Relaxed surfaces of Pt4ZnSi3 (Pm)

Miller indices refer to the conventional cell with roughly a = 5.6 Å, b = 3.6 Å, c = 6.0 Å, beta = 90.5°. A slab's termination, or an adsorbate's site, needn't be the most stable one. Unless it was free, the lattice is the bulk crystal's, which may come from another functional.

A (011) slab (16 Pt, 12 Si and 4 Zn atoms), relaxed in r2SCAN with the first 12 atoms held:
32
Lattice="5.5849 0 0 -0.0195 7.0813 0 0 0 25.3979" pbc="T T F"
Pt 0.062 0.087 10.955
Pt 2.784 3.836 11.074
Pt 2.747 0.752 11.335
Pt 0.038 4.277 11.326
Si 0.924 2.152 12.134
Si 1.751 5.789 12.189
Zn 4.541 0.493 13.209
Si 3.811 4.089 13.24
Pt 0.043 5.427 14.004
Pt 2.784 2.094 14.123
Pt 0.038 2.536 14.375
Pt 2.727 6.092 14.384
Zn 4.539 3.991 7.263
Si 3.802 0.44 7.496
Pt 0.055 1.854 8.003
Pt 2.777 2.461 8.22
Pt 2.719 5.469 8.184
Pt 5.526 6.074 8.303
Si 0.955 3.93 8.952
Si 1.737 0.454 9.065
Zn 4.515 2.241 10.192
Si 3.829 5.823 10.25
Si 0.969 0.433 15.147
Si 1.718 4.039 15.209
Zn 4.479 5.835 16.27
Si 3.797 2.291 16.366
Pt 2.691 0.283 17.199
Pt 0.012 3.71 17.182
Pt 5.551 0.855 17.309
Pt 2.744 4.312 17.336
Si 0.921 5.817 17.857
Si 1.75 2.273 18.081

A (001) slab (24 Pt, 18 Si and 6 Zn atoms), relaxed in r2SCAN with the first 24 atoms held:
48
Lattice="5.5849 0 0 0 7.0231 0 0 0 31.7603" pbc="T T F"
Pt 2.747 1.756 11.647
Pt 2.747 5.267 11.647
Zn 4.541 0 12.352
Zn 4.541 3.512 12.352
Si 0.924 1.756 13.259
Si 0.924 5.267 13.259
Pt 2.784 0 14.195
Pt 2.784 3.512 14.195
Pt 0.038 0 14.704
Pt 0.038 3.512 14.704
Si 3.811 1.756 15.489
Si 3.811 5.267 15.489
Si 1.751 0 16.445
Si 1.751 3.512 16.445
Pt 0.043 1.756 17.03
Pt 0.043 5.267 17.03
Pt 2.727 1.756 17.797
Pt 2.727 5.267 17.797
Zn 4.521 0 18.501
Zn 4.521 3.512 18.501
Si 0.904 1.756 19.409
Si 0.904 5.267 19.409
Pt 2.764 0 20.345
Pt 2.764 3.512 20.345
Si 1.678 5.267 7.262
Si 0.899 1.756 7.388
Pt 2.737 0.272 8.164
Pt 2.737 3.24 8.164
Pt 0.026 3.814 8.403
Pt 0.026 6.721 8.403
Si 4.372 1.756 8.984
Si 3.768 5.267 9.251
Si 1.729 0.002 10.33
Si 1.729 3.509 10.33
Pt 0.09 1.756 10.903
Pt 0.056 5.267 10.886
Pt 0.03 0 20.843
Pt 0.03 3.511 20.843
Si 3.872 1.756 21.56
Si 3.871 5.267 21.56
Si 1.691 0 22.656
Si 1.691 3.512 22.656
Pt 0.106 1.756 23.165
Pt 0.106 5.267 23.165
Pt 2.855 1.756 23.738
Pt 2.854 5.267 23.739
Zn 4.562 0 24.559
Zn 4.562 3.512 24.559

A (11-1) slab (16 Pt, 12 Si and 4 Zn atoms), relaxed in r2SCAN with the first 14 atoms held:
32
Lattice="6.5972 0 0 -1.8856 6.8257 0 0 0 24.0793" pbc="T T F"
Si 1.499 0.875 10.141
Pt 4.76 5.737 10.075
Si 2.292 6.671 10.205
Pt 5.715 1.653 10.407
Zn 3.844 3.367 10.577
Pt 1.391 2.963 11.362
Pt 0.488 5.913 11.613
Si 4.576 5.285 12.466
Pt 4.777 0.201 12.754
Si -0.371 2.165 12.82
Si 2.309 1.135 12.883
Pt 3.846 2.943 13.086
Zn 1.975 4.658 13.255
Pt -0.479 4.254 14.04
Si 1.541 2.716 7.409
Pt 0.041 4.524 7.542
Si 4.404 5.342 7.528
Si 1.581 6.476 7.498
Pt 1.066 0.411 7.72
Zn 5.629 2.027 7.735
Pt 3.319 1.687 8.726
Pt 2.531 4.606 8.774
Si -0.169 4.006 9.838
Pt 0.536 0.35 14.158
Si 2.517 6.641 15.167
Pt 2.731 1.594 15.374
Si 0.459 2.423 15.498
Si 4.254 3.429 15.654
Pt 1.92 4.287 15.704
Zn 0.139 6.046 16
Pt 4.297 5.633 16.316
Pt 5.275 1.539 16.606

A (111) slab (16 Pt, 12 Si and 4 Zn atoms), relaxed in r2SCAN with the first 14 atoms held:
32
Lattice="6.5972 0 0 1.8527 6.8347 0 0 0 24.5989" pbc="T T F"
Si 6.03 6.199 10.597
Zn 5.713 2.558 10.914
Si 1.717 3.566 10.916
Pt 4.226 4.625 10.878
Pt 3.26 1.692 11.085
Si 1.499 0.054 11.365
Pt 5.715 0.329 12.14
Pt 6.629 4.423 12.459
Si 4.161 4.902 13.272
Zn 3.844 1.261 13.589
Si 6.445 2.269 13.59
Pt 2.357 3.327 13.552
Pt 1.391 0.395 13.76
Si 8.079 5.591 14.039
Pt 1.703 0.063 7.447
Si 6.017 0.671 7.91
Zn 7.555 3.844 8.123
Si 3.827 4.783 8.271
Pt 6.084 5.907 8.291
Pt 5.158 2.876 8.376
Si 3.37 1.359 8.603
Pt 1.005 1.717 9.489
Pt 1.961 5.636 9.701
Pt 5.704 5.88 14.848
Pt 4.72 3.127 15.058
Si 2.306 3.583 16.032
Pt 7.034 2.111 16.095
Si 4.753 0.966 16.21
Zn 2.203 0.437 16.447
Pt 8.158 5.939 16.356
Si 6.314 4.293 16.706
Pt 4.017 4.828 17.087
